Relaxed structures from a DFT study of these cases:
- H2O adsorbed on a full inhibitor layer of butanal (bound by butanal → C4H7O* + ½ H2; 5.9 per nm²) on bare Mo(110)
- the reaction C4H7O* + H2O → butanal + OH* at a full inhibitor layer of butanal (bound by butanal → C4H7O* + ½ H2; 5.9 per nm²) on bare Mo(110)

They can include metastable forms and reference structures, such as a clean host or a free molecule. Learned potentials proposed many of the starting structures, and made any amorphous part.

A slab (C36H65Mo88O10), relaxed in r2SCAN+rVV10 with the first 44 atoms held:
199
Lattice="12.9631 0 0 -6.1003 11.8623 0 0 0 30" pbc="T T F"
Mo 6.482 0 6
Mo 9.15 0.539 6
Mo 11.819 1.078 6
Mo 1.525 1.618 6
Mo 4.194 2.157 6
Mo 6.863 2.696 6
Mo 9.532 3.235 6
Mo -0.762 3.774 6
Mo 1.906 4.314 6
Mo 4.575 4.853 6
Mo 7.244 5.392 6
Mo -3.05 5.931 6
Mo -0.381 6.47 6
Mo 2.288 7.01 6
Mo 4.957 7.549 6
Mo 7.625 8.088 6
Mo -2.669 8.627 6
Mo 0 9.166 6
Mo 2.669 9.706 6
Mo 5.338 10.245 6
Mo -4.957 10.784 6
Mo -2.288 11.323 6
Mo 0 0 8.223
Mo 2.669 0.539 8.223
Mo 5.338 1.078 8.223
Mo 8.007 1.618 8.223
Mo 10.676 2.157 8.223
Mo 0.381 2.696 8.223
Mo 3.05 3.235 8.223
Mo 5.719 3.774 8.223
Mo 8.388 4.314 8.223
Mo -1.906 4.853 8.223
Mo 0.763 5.392 8.223
Mo 3.431 5.931 8.223
Mo 6.1 6.47 8.223
Mo 8.769 7.01 8.223
Mo -1.525 7.549 8.223
Mo 1.144 8.088 8.223
Mo 3.813 8.627 8.223
Mo 6.482 9.166 8.223
Mo -3.813 9.706 8.223
Mo -1.144 10.245 8.223
Mo 1.525 10.784 8.223
Mo 4.194 11.323 8.223
Mo 11.819 1.065 10.45
Mo 1.519 1.592 10.421
Mo 4.181 2.165 10.439
Mo 9.546 3.236 10.375
Mo 2.285 7.026 10.428
Mo 7.63 8.087 10.446
Mo -0.002 9.187 10.414
Mo 5.322 10.238 10.439
Mo -4.957 10.762 10.407
Mo 9.129 0.52 10.495
Mo 6.859 2.682 10.503
Mo -0.748 3.773 10.469
Mo 1.901 4.302 10.455
Mo 4.598 4.851 10.497
Mo 7.249 5.401 10.486
Mo 9.914 5.919 10.468
Mo -0.378 6.46 10.5
Mo 4.961 7.544 10.475
Mo -2.667 8.61 10.482
Mo 2.673 9.723 10.464
Mo -2.295 11.329 10.454
Mo 0.371 11.86 10.472
Mo 10.646 2.198 12.508
Mo -0.038 0.086 12.563
Mo 2.668 0.524 12.55
Mo 7.954 1.748 12.609
Mo 2.972 3.145 12.563
Mo 8.451 4.27 12.619
Mo 3.414 5.89 12.578
Mo -1.453 7.607 12.597
Mo 1.162 8.025 12.633
Mo 3.822 8.572 12.638
Mo 6.503 9.131 12.593
Mo -3.808 9.687 12.627
Mo -1.177 10.18 12.636
Mo 5.254 1.057 12.739
Mo 0.41 2.69 12.707
Mo 5.585 3.809 12.728
Mo -1.963 4.769 12.708
Mo 0.811 5.416 12.683
Mo 6.29 6.532 12.709
Mo 8.753 6.994 12.733
Mo 1.537 10.719 12.68
Mo 4.233 11.369 12.753
O 7.061 0.484 14.021
O 3.872 4.307 14.07
O -2.385 6.431 14.133
O -0.223 4.333 14.241
O 3.808 7.192 14.228
O 10.533 0.98 14.266
O 6.247 5.138 14.318
O -4.072 8.518 14.328
O 2.969 10.655 14.322
C 11.721 0.315 14.515
C -0.055 1.184 14.534
C 2.588 7.809 14.511
H -0.455 10.466 14.523
C 7.595 4.847 14.584
C 1.405 6.964 14.616
C 7.714 9.154 14.626
C 7.848 3.411 14.695
H 1.727 5.911 14.726
C -1.089 11.422 14.656
C 5.9 0.68 14.765
H -0.457 2.185 14.752
H 6.885 2.9 14.823
C 6.515 8.377 14.801
H 6.723 7.323 15.018
H 1.702 0.079 15.067
H 2.688 8.599 15.249
H 4.618 9.345 15.201
H -5.117 10.039 15.248
H 9.877 3.258 15.346
H 8.03 5.528 15.316
H 5.54 11.433 15.302
C 3.798 4.329 15.436
H -2.891 10.552 15.449
C 1.07 0.861 15.501
C 0.172 4.22 15.549
C -2.673 6.343 15.471
H 0.08 8.37 15.532
H 1.702 1.753 15.552
H 8.953 1.818 15.575
C 2.952 10.987 15.631
H 6.016 1.301 15.651
H 3.907 2.281 15.659
C 8.894 2.903 15.668
H 1.248 4.316 15.689
H -0.396 6.709 15.723
C 0.466 7.365 15.734
C 5.483 8.984 15.748
H 3.717 5.333 15.844
H 10.01 5.344 15.782
C -2.096 11.23 15.773
H -2.336 8.334 15.928
H 3.529 0.325 15.994
H 3.865 11.44 15.992
H 1.029 10.325 16.107
C 3.799 3.228 16.183
H 5.928 9.872 16.207
C -2.634 7.368 16.317
H -1.679 3.796 16.443
H 4.599 7.159 16.495
C 1.948 10.762 16.481
C -0.616 3.945 16.588
H 6.053 4.973 16.558
C 0.647 0.452 16.911
C 4.99 8.1 16.884
H -1.024 9.705 16.911
H 7.13 11.291 16.951
C 8.636 3.255 17.129
C 1.107 7.324 17.12
C -1.472 10.689 17.061
H 1.945 8.02 17.199
H -0.144 1.107 17.278
H 8.549 4.328 17.299
H 1.479 6.32 17.349
H 7.83 7.769 17.33
H 4.178 8.599 17.418
H -0.69 11.352 17.428
H 7.701 2.809 17.477
O 6.307 5.23 17.455
H 1.49 0.509 17.607
H 5.781 6.017 17.617
H 5.786 7.907 17.607
C 3.618 3.21 17.663
C -3.072 7.301 17.738
H -4.152 9.191 17.676
H 9.44 2.867 17.762
H -2.23 10.595 17.842
H 9.808 0.609 17.931
H 2.661 2.719 17.886
H 0.38 7.594 17.891
C 2.014 11.108 17.937
H 4.838 1.454 18.022
C -0.101 3.864 17.991
H 0.96 4.126 18.004
H 3.536 4.236 18.037
H 9.686 6.266 18.023
C 8.637 8.149 17.957
H 7.38 0.034 18.159
H 5.674 2.997 18.294
H 4.14 10.798 18.286
C 4.728 2.47 18.407
H -0.165 2.833 18.36
H -2.273 7.661 18.399
C 3.377 11.565 18.443
H 1.679 10.242 18.523
H -0.818 5.804 18.646
H -1.93 4.48 18.984
C -0.875 4.761 18.955
H 8.313 8.124 19
H 4.5 2.398 19.472
H 3.334 11.785 19.51
H -0.477 4.678 19.968

A slab (C36H65Mo88O10), relaxed in r2SCAN+rVV10 with the first 44 atoms held:
199
Lattice="12.9631 0 0 -6.1003 11.8623 0 0 0 30" pbc="T T F"
Mo 6.482 0 6
Mo 9.15 0.539 6
Mo 11.819 1.078 6
Mo 1.525 1.618 6
Mo 4.194 2.157 6
Mo 6.863 2.696 6
Mo 9.532 3.235 6
Mo -0.762 3.774 6
Mo 1.906 4.314 6
Mo 4.575 4.853 6
Mo 7.244 5.392 6
Mo -3.05 5.931 6
Mo -0.381 6.47 6
Mo 2.288 7.01 6
Mo 4.957 7.549 6
Mo 7.625 8.088 6
Mo -2.669 8.627 6
Mo 0 9.166 6
Mo 2.669 9.706 6
Mo 5.338 10.245 6
Mo -4.957 10.784 6
Mo -2.288 11.323 6
Mo 0 0 8.223
Mo 2.669 0.539 8.223
Mo 5.338 1.078 8.223
Mo 8.007 1.618 8.223
Mo 10.676 2.157 8.223
Mo 0.381 2.696 8.223
Mo 3.05 3.235 8.223
Mo 5.719 3.774 8.223
Mo 8.388 4.314 8.223
Mo -1.906 4.853 8.223
Mo 0.763 5.392 8.223
Mo 3.431 5.931 8.223
Mo 6.1 6.47 8.223
Mo 8.769 7.01 8.223
Mo -1.525 7.549 8.223
Mo 1.144 8.088 8.223
Mo 3.813 8.627 8.223
Mo 6.482 9.166 8.223
Mo -3.813 9.706 8.223
Mo -1.144 10.245 8.223
Mo 1.525 10.784 8.223
Mo 4.194 11.323 8.223
Mo 1.518 1.592 10.423
Mo 4.183 2.167 10.439
Mo 9.546 3.233 10.376
Mo 2.285 7.024 10.429
Mo 7.625 8.088 10.447
Mo 0.002 9.189 10.411
Mo 5.321 10.238 10.436
Mo -4.96 10.765 10.404
Mo -2.295 11.33 10.449
Mo 9.128 0.519 10.496
Mo 11.819 1.066 10.452
Mo 6.863 2.683 10.505
Mo -0.748 3.774 10.468
Mo 1.898 4.299 10.454
Mo 4.603 4.85 10.498
Mo 7.249 5.401 10.489
Mo 9.911 5.918 10.471
Mo -0.377 6.463 10.497
Mo 4.96 7.542 10.481
Mo -2.667 8.612 10.479
Mo 2.675 9.721 10.463
Mo 0.372 11.86 10.47
Mo 2.671 0.524 12.547
Mo 10.649 2.2 12.505
Mo -0.038 0.09 12.573
Mo 7.956 1.744 12.614
Mo 2.971 3.143 12.564
Mo 8.454 4.261 12.622
Mo 3.404 5.877 12.569
Mo -1.451 7.613 12.584
Mo 1.159 8.019 12.635
Mo 3.815 8.581 12.649
Mo 6.501 9.128 12.594
Mo -3.814 9.703 12.625
Mo -1.167 10.184 12.623
Mo 5.262 1.06 12.735
Mo 0.407 2.693 12.716
Mo 5.592 3.809 12.728
Mo -1.957 4.77 12.689
Mo 0.802 5.412 12.693
Mo 6.3 6.538 12.74
Mo 8.755 7.011 12.726
Mo 1.547 10.712 12.683
Mo 4.241 11.359 12.75
O 7.073 0.47 14.027
O 3.878 4.3 14.063
O -2.447 6.455 14.089
O 3.806 7.152 14.2
O 10.495 0.977 14.258
O -0.229 4.344 14.281
O 6.28 5.112 14.34
O -4.027 8.568 14.333
O 3 10.609 14.32
C 11.689 0.316 14.504
C -0.089 1.192 14.542
C 2.602 7.799 14.495
H -0.465 10.455 14.507
C 7.634 4.823 14.592
C 1.408 6.973 14.623
C 7.72 9.176 14.583
C -1.093 11.418 14.638
H -0.502 2.194 14.742
C 7.906 3.394 14.723
H 1.729 5.918 14.72
C 5.905 0.666 14.762
C 6.577 8.302 14.759
H 6.955 2.866 14.858
H 6.934 7.281 14.961
H 1.644 0.094 15.168
H 2.737 8.584 15.233
H -5.165 10.048 15.23
H 8.092 5.521 15.296
H 5.516 11.435 15.294
H 9.95 3.242 15.371
C 3.831 4.303 15.434
C -2.582 6.256 15.439
H -2.936 10.585 15.359
C 0.985 0.869 15.566
H 6.012 1.29 15.647
H 3.88 2.25 15.595
C 0.246 4.22 15.557
H 1.327 4.328 15.627
H 0.122 8.376 15.603
H 5.153 9.69 15.576
C 2.958 10.954 15.626
H 1.61 1.762 15.669
H 8.99 1.842 15.702
C 8.958 2.932 15.714
H -2.58 5.205 15.701
C -2.124 11.217 15.73
H -0.344 6.716 15.813
C 0.519 7.373 15.785
H 4.756 8.021 15.849
C 5.585 8.724 15.835
H 3.8 5.301 15.864
H 3.531 0.318 15.988
H 3.867 11.398 16.008
H -2.656 8.241 16.077
H 1.01 10.333 16.052
C 3.826 3.183 16.151
H 5.926 5.352 16.298
C -2.66 7.2 16.373
C 1.924 10.762 16.447
H -1.505 3.727 16.634
C -0.437 3.916 16.664
H -1.12 9.601 16.793
C 0.456 0.437 16.932
H 6.89 11.299 16.905
C -1.554 10.581 16.998
C 8.722 3.401 17.148
C 1.236 7.323 17.134
H 8.7 4.492 17.225
O 6.05 5.51 17.248
H 2.085 8.01 17.172
C 6.191 8.759 17.236
H -0.332 1.113 17.27
H 1.612 6.316 17.335
H 7.13 9.313 17.27
H -0.773 11.199 17.44
H 7.78 3 17.533
H 6.739 4.886 17.49
C 3.742 3.13 17.639
H 6.384 7.745 17.577
H 1.252 0.431 17.683
H -2.343 10.446 17.743
H 9.512 3.044 17.816
C -2.642 6.87 17.828
H 9.707 0.677 17.896
H 4.948 1.344 17.898
H 2.807 2.63 17.923
H 1.286 4.155 17.872
H 0.557 7.593 17.947
H 5.499 9.224 17.944
C 1.936 11.149 17.894
C 0.264 3.788 17.984
H 3.701 4.146 18.041
H -2.516 5.793 17.952
H 7.279 0.067 18.062
H 5.846 2.854 18.067
H 8.191 6.855 18.236
C 4.896 2.365 18.28
H 0.355 2.731 18.257
H -1.749 7.331 18.27
H 4.049 10.887 18.326
C 3.271 11.647 18.43
H -4.011 8.417 18.503
H 1.596 10.295 18.495
C 9.096 7.34 18.605
H -0.424 5.589 18.989
C -0.409 4.511 19.146
H -1.441 4.176 19.278
H 4.777 2.31 19.364
H 9.289 0.041 19.487
H 9.201 7.113 19.668
H 0.124 4.311 20.077

A slab (C36H63Mo88O9), relaxed in r2SCAN+rVV10 with the first 44 atoms held:
196
Lattice="12.9631 0 0 -6.1003 11.8623 0 0 0 30" pbc="T T F"
Mo 6.482 0 6
Mo 9.15 0.539 6
Mo 11.819 1.078 6
Mo 1.525 1.618 6
Mo 4.194 2.157 6
Mo 6.863 2.696 6
Mo 9.532 3.235 6
Mo -0.762 3.774 6
Mo 1.906 4.314 6
Mo 4.575 4.853 6
Mo 7.244 5.392 6
Mo -3.05 5.931 6
Mo -0.381 6.47 6
Mo 2.288 7.01 6
Mo 4.957 7.549 6
Mo 7.625 8.088 6
Mo -2.669 8.627 6
Mo 0 9.166 6
Mo 2.669 9.706 6
Mo 5.338 10.245 6
Mo -4.957 10.784 6
Mo -2.288 11.323 6
Mo 0 0 8.223
Mo 2.669 0.539 8.223
Mo 5.338 1.078 8.223
Mo 8.007 1.618 8.223
Mo 10.676 2.157 8.223
Mo 0.381 2.696 8.223
Mo 3.05 3.235 8.223
Mo 5.719 3.774 8.223
Mo 8.388 4.314 8.223
Mo -1.906 4.853 8.223
Mo 0.763 5.392 8.223
Mo 3.431 5.931 8.223
Mo 6.1 6.47 8.223
Mo 8.769 7.01 8.223
Mo -1.525 7.549 8.223
Mo 1.144 8.088 8.223
Mo 3.813 8.627 8.223
Mo 6.482 9.166 8.223
Mo -3.813 9.706 8.223
Mo -1.144 10.245 8.223
Mo 1.525 10.784 8.223
Mo 4.194 11.323 8.223
Mo 1.516 1.59 10.419
Mo 4.18 2.162 10.432
Mo 9.547 3.236 10.381
Mo 2.286 7.027 10.429
Mo 7.632 8.091 10.444
Mo 0.001 9.186 10.415
Mo 5.32 10.24 10.436
Mo -4.959 10.765 10.404
Mo 9.129 0.522 10.494
Mo 11.816 1.066 10.453
Mo 6.861 2.685 10.505
Mo -0.751 3.772 10.473
Mo 1.898 4.298 10.452
Mo 4.598 4.852 10.494
Mo 7.253 5.399 10.487
Mo 9.913 5.919 10.472
Mo -0.377 6.459 10.502
Mo 4.964 7.546 10.479
Mo -2.664 8.611 10.478
Mo 2.673 9.723 10.463
Mo -2.295 11.326 10.45
Mo 0.372 11.86 10.471
Mo 2.669 0.523 12.546
Mo 10.639 2.193 12.524
Mo -0.045 0.089 12.571
Mo 7.959 1.744 12.61
Mo 2.969 3.136 12.557
Mo 8.463 4.275 12.64
Mo 3.411 5.888 12.573
Mo -1.447 7.607 12.597
Mo 1.162 8.013 12.643
Mo 3.81 8.584 12.647
Mo 6.506 9.143 12.594
Mo -3.81 9.698 12.626
Mo -1.171 10.18 12.635
Mo 5.251 1.052 12.728
Mo 0.403 2.684 12.713
Mo 5.578 3.806 12.706
Mo -1.969 4.764 12.715
Mo 0.816 5.412 12.68
Mo 6.299 6.551 12.713
Mo 8.754 7.01 12.717
Mo 1.537 10.713 12.677
Mo 4.238 11.366 12.755
O 7.085 0.473 14.024
O 3.863 4.294 14.057
O -2.369 6.434 14.139
O -0.211 4.324 14.236
O 3.827 7.177 14.212
O 10.5 0.969 14.288
O 6.232 5.14 14.274
O -4.031 8.531 14.32
O 2.994 10.605 14.312
C 11.691 0.296 14.519
C 2.608 7.791 14.507
H -0.46 10.469 14.536
C -0.084 1.167 14.55
C 7.555 4.828 14.593
C 1.428 6.942 14.625
C 7.74 9.157 14.602
C 5.913 0.686 14.747
C 7.795 3.391 14.689
H 1.755 5.893 14.747
C -1.083 11.431 14.653
H -0.487 2.166 14.771
H 6.818 2.894 14.757
C 6.56 8.336 14.764
H 6.844 7.289 14.939
H 1.661 0.055 15.106
H 7.979 5.502 15.339
H 2.714 8.572 15.254
H -5.111 10.02 15.257
H 5.522 11.395 15.292
C 3.932 4.279 15.427
H 4.642 9.177 15.379
C 1.023 0.834 15.534
H 3.769 2.237 15.534
C 0.208 4.195 15.534
C -2.668 6.361 15.472
H -2.845 10.529 15.497
H 6.021 1.32 15.625
H 1.653 1.725 15.606
H 9.747 3.258 15.577
H 0.132 8.367 15.56
C 2.979 10.922 15.624
H 8.819 1.801 15.691
H 1.29 4.252 15.651
C 8.736 2.888 15.766
H 9.972 5.375 15.784
H -0.364 6.711 15.759
C 0.507 7.356 15.756
C 5.564 8.81 15.823
C -2.092 11.273 15.773
H 3.478 0.353 15.911
H 4.058 5.264 15.855
H -2.242 8.337 15.936
H 3.911 11.32 16.002
C 3.869 3.147 16.12
H 1.019 10.36 16.083
C -2.586 7.383 16.32
H 6.002 9.671 16.341
H 4.717 6.913 16.39
H -1.638 3.829 16.46
C 1.959 10.742 16.464
C -0.567 3.939 16.587
C 0.572 0.413 16.933
C 5.218 7.753 16.863
H 7.062 11.249 16.955
C 1.173 7.307 17.13
H -0.976 9.903 17.062
C -1.454 10.886 17.108
C 8.266 3.262 17.172
H 2.043 7.965 17.184
H -0.235 1.058 17.287
H 8.226 4.345 17.317
H 7.258 2.875 17.356
H 1.504 6.291 17.362
H 6.107 7.37 17.369
H 7.974 8.129 17.383
H -0.695 11.61 17.402
H 1.398 0.471 17.647
C 3.96 3.026 17.605
H 4.549 8.162 17.625
C -3.009 7.332 17.747
H 4.746 2.297 17.846
H -3.804 9.353 17.802
H 9.886 0.504 17.938
H 8.928 2.843 17.936
H 0.474 7.618 17.911
H -2.207 10.853 17.898
C 2.037 11.071 17.924
H 3.035 2.569 17.985
C -0.023 3.825 17.976
H 1.05 4.043 17.966
H 5.176 4.773 18.007
H 9.63 6.319 18.007
C -4.132 8.335 18.023
H 7.436 0.023 18.153
H 3.446 5.064 18.162
H -0.121 2.796 18.34
C 4.235 4.329 18.34
H 4.149 10.67 18.258
H -2.16 7.564 18.403
C 3.418 11.464 18.434
H 1.667 10.213 18.501
H -0.654 5.788 18.655
H -1.808 4.503 19.004
C -0.743 4.746 18.96
H 8.508 8.3 19.065
H 4.299 4.163 19.416
H 3.388 11.663 19.506
H -0.334 4.644 19.967

A slab (C32H57Mo88O9), relaxed in r2SCAN+rVV10 with the first 44 atoms held:
186
Lattice="12.9631 0 0 -6.1003 11.8623 0 0 0 30" pbc="T T F"
Mo 6.482 0 6
Mo 9.15 0.539 6
Mo 11.819 1.078 6
Mo 1.525 1.618 6
Mo 4.194 2.157 6
Mo 6.863 2.696 6
Mo 9.532 3.235 6
Mo -0.762 3.774 6
Mo 1.906 4.314 6
Mo 4.575 4.853 6
Mo 7.244 5.392 6
Mo -3.05 5.931 6
Mo -0.381 6.47 6
Mo 2.288 7.01 6
Mo 4.957 7.549 6
Mo 7.625 8.088 6
Mo -2.669 8.627 6
Mo 0 9.166 6
Mo 2.669 9.706 6
Mo 5.338 10.245 6
Mo -4.957 10.784 6
Mo -2.288 11.323 6
Mo 0 0 8.223
Mo 2.669 0.539 8.223
Mo 5.338 1.078 8.223
Mo 8.007 1.618 8.223
Mo 10.676 2.157 8.223
Mo 0.381 2.696 8.223
Mo 3.05 3.235 8.223
Mo 5.719 3.774 8.223
Mo 8.388 4.314 8.223
Mo -1.906 4.853 8.223
Mo 0.763 5.392 8.223
Mo 3.431 5.931 8.223
Mo 6.1 6.47 8.223
Mo 8.769 7.01 8.223
Mo -1.525 7.549 8.223
Mo 1.144 8.088 8.223
Mo 3.813 8.627 8.223
Mo 6.482 9.166 8.223
Mo -3.813 9.706 8.223
Mo -1.144 10.245 8.223
Mo 1.525 10.784 8.223
Mo 4.194 11.323 8.223
Mo 4.17 2.142 10.43
Mo 9.555 3.221 10.385
Mo 4.591 4.859 10.444
Mo 2.287 7.013 10.436
Mo -0.001 9.179 10.411
Mo 5.323 10.248 10.437
Mo -4.952 10.783 10.431
Mo -2.293 11.317 10.444
Mo 0.372 11.853 10.447
Mo 9.122 0.523 10.494
Mo 11.821 1.058 10.46
Mo 1.523 1.596 10.484
Mo 6.861 2.697 10.502
Mo -0.751 3.781 10.459
Mo 1.879 4.279 10.455
Mo 7.254 5.407 10.487
Mo 9.908 5.915 10.476
Mo -0.378 6.471 10.491
Mo 4.971 7.556 10.472
Mo 7.625 8.091 10.462
Mo -2.675 8.611 10.477
Mo 2.672 9.72 10.462
Mo 10.692 2.206 12.542
Mo 3.359 5.869 12.492
Mo 2.644 0.513 12.625
Mo 7.949 1.751 12.615
Mo 3.147 3.218 12.601
Mo 5.556 3.776 12.619
Mo -2.032 4.838 12.628
Mo -1.463 7.598 12.593
Mo 3.778 8.612 12.642
Mo 6.483 9.147 12.587
Mo -3.808 9.719 12.629
Mo -1.178 10.168 12.609
Mo 12.918 0.082 12.668
Mo 5.322 1.027 12.658
Mo 0.232 2.723 12.723
Mo 8.449 4.268 12.66
Mo 0.85 5.391 12.733
Mo 6.232 6.506 12.732
Mo 8.725 7.018 12.718
Mo 1.139 8.006 12.657
Mo 1.535 10.699 12.672
Mo 4.232 11.35 12.745
O 7.051 0.456 14.026
O -2.381 6.406 14.127
O 3.823 7.098 14.137
O 2.681 1.983 14.211
O 10.385 0.966 14.262
O 6.102 5.006 14.263
O -4.061 8.506 14.31
O 2.963 10.571 14.305
O 0.133 4.204 14.362
C 11.554 0.242 14.519
C 2.636 7.755 14.482
H -0.589 10.454 14.522
C 7.446 4.762 14.595
C 1.441 6.93 14.61
C 7.692 9.098 14.594
C -1.16 11.453 14.595
C 5.869 0.665 14.725
C -0.206 1.064 14.734
H 1.847 2.028 14.695
C 7.801 3.353 14.702
H 1.804 5.883 14.7
C 6.526 8.249 14.711
H 6.871 2.781 14.754
H 6.859 7.201 14.82
H -0.584 2.09 14.872
H 2.788 8.509 15.249
H 5.315 11.294 15.23
H 7.837 5.462 15.336
H 7.777 9.931 15.289
H -3.015 10.665 15.328
C -2.651 6.292 15.464
H 4.627 9.034 15.46
H 5.93 1.337 15.577
H 9.778 3.324 15.587
C 0.655 4.085 15.613
H 0.071 8.268 15.581
C 2.881 10.866 15.622
C -2.246 11.376 15.645
H 3.377 0.492 15.715
H 8.894 1.844 15.741
H 1.747 4.124 15.67
C 8.777 2.928 15.789
H 10.04 5.284 15.761
H -0.29 6.581 15.793
C 0.53 7.292 15.768
C 5.553 8.605 15.837
H -4.893 11.661 15.819
C 0.593 0.682 15.992
H -2.307 8.278 15.965
H 0.905 10.278 15.955
H 3.789 11.265 16.055
H 1.298 1.481 16.244
H 4.751 6.62 16.186
C -2.59 7.297 16.333
H 6.017 9.393 16.445
C 1.816 10.663 16.4
H -1.17 3.882 16.604
C -0.087 3.917 16.708
C 5.23 7.422 16.747
H -1.239 9.993 17.009
C -1.717 10.977 17.023
C 1.234 7.299 17.124
C 12.678 0.468 17.226
C 8.307 3.322 17.189
H 6.136 7.014 17.202
H 2.025 8.05 17.166
H 5.992 11.413 17.162
H 8.213 4.405 17.304
H 1.685 6.326 17.333
H 11.976 1.297 17.35
H 7.325 2.889 17.402
H -0.981 11.697 17.381
H 4.561 7.728 17.556
H 7.975 7.819 17.564
H -2.532 10.944 17.75
C -2.931 7.172 17.777
H 0.523 7.523 17.924
H -3.871 9.122 17.939
C 1.791 10.962 17.867
H 9.002 2.961 17.952
H 9.802 6.13 18.02
H 9.663 0.346 18.054
H 0.326 0.397 18.13
C 0.484 3.784 18.083
H 1.53 4.108 18.079
H 1.097 11.792 18.056
C -4.107 8.077 18.152
H 3.857 10.493 18.342
H 0.494 2.732 18.387
H -2.063 7.449 18.39
H 1.351 10.105 18.392
C 3.137 11.302 18.49
H -0.343 5.634 18.866
C -0.318 4.573 19.117
H -1.35 4.217 19.152
H 8.604 7.994 19.211
H 3.032 11.469 19.563
H 0.109 4.465 20.115

A slab (C32H57Mo88O9), relaxed in r2SCAN+rVV10 with the first 44 atoms held:
186
Lattice="12.9631 0 0 -6.1003 11.8623 0 0 0 30" pbc="T T F"
Mo 6.482 0 6
Mo 9.15 0.539 6
Mo 11.819 1.078 6
Mo 1.525 1.618 6
Mo 4.194 2.157 6
Mo 6.863 2.696 6
Mo 9.532 3.235 6
Mo -0.762 3.774 6
Mo 1.906 4.314 6
Mo 4.575 4.853 6
Mo 7.244 5.392 6
Mo -3.05 5.931 6
Mo -0.381 6.47 6
Mo 2.288 7.01 6
Mo 4.956 7.549 6
Mo 7.625 8.088 6
Mo -2.669 8.627 6
Mo 0 9.166 6
Mo 2.669 9.706 6
Mo 5.338 10.245 6
Mo -4.956 10.784 6
Mo -2.288 11.323 6
Mo 0 0 8.223
Mo 2.669 0.539 8.223
Mo 5.338 1.078 8.223
Mo 8.007 1.618 8.223
Mo 10.676 2.157 8.223
Mo 0.381 2.696 8.223
Mo 3.05 3.235 8.223
Mo 5.719 3.774 8.223
Mo 8.388 4.314 8.223
Mo -1.906 4.853 8.223
Mo 0.763 5.392 8.223
Mo 3.431 5.931 8.223
Mo 6.1 6.47 8.223
Mo 8.769 7.01 8.223
Mo -1.525 7.549 8.223
Mo 1.144 8.088 8.223
Mo 3.813 8.627 8.223
Mo 6.482 9.166 8.223
Mo -3.813 9.706 8.223
Mo -1.144 10.245 8.223
Mo 1.525 10.784 8.223
Mo 4.194 11.323 8.223
Mo 4.177 2.151 10.424
Mo 9.555 3.22 10.384
Mo 4.607 4.866 10.436
Mo 2.286 7.013 10.43
Mo -0.006 9.181 10.409
Mo 5.318 10.245 10.433
Mo -4.959 10.778 10.431
Mo -2.295 11.318 10.439
Mo 0.367 11.855 10.449
Mo 9.116 0.521 10.493
Mo 11.821 1.064 10.476
Mo 1.518 1.586 10.486
Mo 6.867 2.698 10.508
Mo -0.748 3.775 10.47
Mo 1.874 4.276 10.462
Mo 7.256 5.406 10.487
Mo 9.916 5.913 10.48
Mo -0.38 6.468 10.495
Mo 4.969 7.558 10.465
Mo 7.626 8.089 10.46
Mo -2.676 8.609 10.479
Mo 2.663 9.721 10.46
Mo 10.684 2.207 12.53
Mo 3.365 5.875 12.491
Mo 2.616 0.515 12.592
Mo 7.957 1.748 12.619
Mo 3.158 3.274 12.55
Mo 5.57 3.783 12.634
Mo -2.001 4.795 12.63
Mo -1.466 7.602 12.592
Mo 1.138 8.019 12.646
Mo 3.783 8.605 12.628
Mo 6.476 9.137 12.59
Mo -3.819 9.735 12.631
Mo -1.195 10.186 12.605
Mo 12.854 0.039 12.68
Mo 5.294 1.042 12.674
Mo 8.456 4.264 12.66
Mo 0.85 5.39 12.74
Mo 6.229 6.505 12.731
Mo 8.732 7.017 12.714
Mo 1.514 10.697 12.679
Mo 0.321 2.663 12.846
Mo 4.203 11.33 12.75
O 7.032 0.464 14.019
O 2.165 2.164 13.993
O -2.38 6.402 14.117
O 3.811 7.116 14.138
O 10.32 0.97 14.247
O 6.112 5.018 14.272
O -4.06 8.514 14.303
O 2.911 10.588 14.326
O 0.105 4.227 14.389
C 11.474 0.238 14.529
C 2.622 7.77 14.477
C 7.461 4.777 14.593
C 1.429 6.943 14.6
C 7.692 9.105 14.59
H -0.677 10.489 14.56
C -1.198 11.513 14.583
C 5.861 0.703 14.728
C -0.272 1.038 14.718
C 7.812 3.367 14.707
H 1.798 5.895 14.676
C 6.528 8.249 14.711
H -0.633 2.078 14.841
H 6.88 2.798 14.764
H 6.867 7.205 14.837
H 2.218 2.232 14.952
H 2.769 8.527 15.242
H 7.854 5.48 15.331
H 7.778 9.93 15.295
H -3.115 10.84 15.264
H 5.223 11.302 15.251
H 4.628 9.048 15.447
C -2.649 6.296 15.454
H 3.351 0.652 15.646
H 5.958 1.347 15.598
H 9.789 3.331 15.587
H 0.058 8.271 15.579
C 2.811 10.888 15.637
C -2.318 11.511 15.599
C 0.58 4.133 15.658
H 8.894 1.86 15.76
C 8.785 2.945 15.797
H 1.66 4.276 15.766
H 10.048 5.289 15.757
H -0.302 6.585 15.782
C 0.519 7.295 15.761
C 5.55 8.614 15.831
H -4.928 11.671 15.801
H -2.314 8.286 15.945
C 0.537 0.677 15.968
H 0.842 10.266 15.961
H 3.706 11.307 16.079
H 1.216 1.502 16.209
H 4.746 6.631 16.183
C -2.593 7.306 16.318
H 6.016 9.402 16.438
C 1.743 10.67 16.41
H -1.252 3.765 16.593
C -0.179 3.889 16.727
C 5.217 7.437 16.744
H -1.428 10.105 17.007
C -1.863 11.108 17.001
C 1.22 7.297 17.118
C 12.642 0.449 17.215
C 8.325 3.357 17.195
H 6.118 7.033 17.213
H 2.005 8.053 17.167
H 5.973 11.383 17.158
H 11.925 1.264 17.348
H 8.23 4.441 17.296
H 1.676 6.326 17.326
H 7.346 2.923 17.422
H -1.109 11.798 17.381
H 4.538 7.748 17.543
H 7.974 7.832 17.554
H -2.706 11.115 17.697
C -2.931 7.185 17.763
H 0.505 7.511 17.918
H -3.871 9.134 17.931
C 1.703 10.975 17.876
H 9.028 3.007 17.957
H -3.159 6.143 18.008
H 0.303 0.389 18.11
H 9.538 0.41 18.062
C 0.366 3.786 18.115
H 1.41 4.114 18.124
C -4.107 8.089 18.141
H 0.983 11.785 18.058
H 0.371 2.739 18.439
H -2.062 7.464 18.373
H 1.286 10.108 18.404
H 3.779 10.567 18.366
C 3.036 11.357 18.504
H -0.472 5.649 18.85
H -1.488 4.239 19.142
C -0.454 4.593 19.12
H 8.606 8.002 19.2
H 2.92 11.53 19.575
H -0.046 4.501 20.128
